Relaxed surfaces of TiAl3 (Pm-3m)

Miller indices refer to the conventional cell with roughly a = 4.0 Å. A slab's termination, or an adsorbate's site, needn't be the most stable one. Unless it was free, the lattice is the bulk crystal's, which may come from another functional.

A (111) slab with N added as an adsorbate (Al12NTi4), relaxed in RPBE with the first 8 atoms held:
17
Lattice="5.6702 0 0 2.8351 4.9106 0 0 0 21.6446" pbc="T T F"
Al 4.26 2.459 5.913
Al 7.081 2.459 5.913
Al 5.67 4.903 5.913
Ti 0 0 6.236
Al 1.436 0.829 8.378
Al 4.234 0.829 8.378
Al 2.835 3.252 8.378
Ti 5.67 3.274 8.501
Ti 2.837 1.638 10.652
Al 7.072 4.083 10.738
Al 5.677 1.655 10.777
Al 4.272 4.09 10.777
Al 4.216 2.434 13.047
Ti 0.075 0.043 13.067
Al 7.09 2.531 13.369
Al 5.737 4.875 13.369
N 1.393 0.804 14.136

A (111) slab with N added as an adsorbate (Al12NTi4), relaxed in RPBE with the first 8 atoms held:
17
Lattice="5.6702 0 0 2.8351 4.9106 0 0 0 21.6446" pbc="T T F"
Al 4.26 2.459 5.913
Al 7.081 2.459 5.913
Al 5.67 4.903 5.913
Ti 0 0 6.236
Al 1.436 0.829 8.378
Al 4.234 0.829 8.378
Al 2.835 3.252 8.378
Ti 5.67 3.274 8.501
Ti 2.851 1.628 10.68
Al 4.281 4.076 10.725
Al 5.673 1.651 10.771
Al 7.077 4.082 10.771
Al 1.499 2.408 13.036
Ti 3.011 4.809 13.064
Al 4.388 2.277 13.381
Al 5.892 4.883 13.381
N 4.365 4.028 14.081
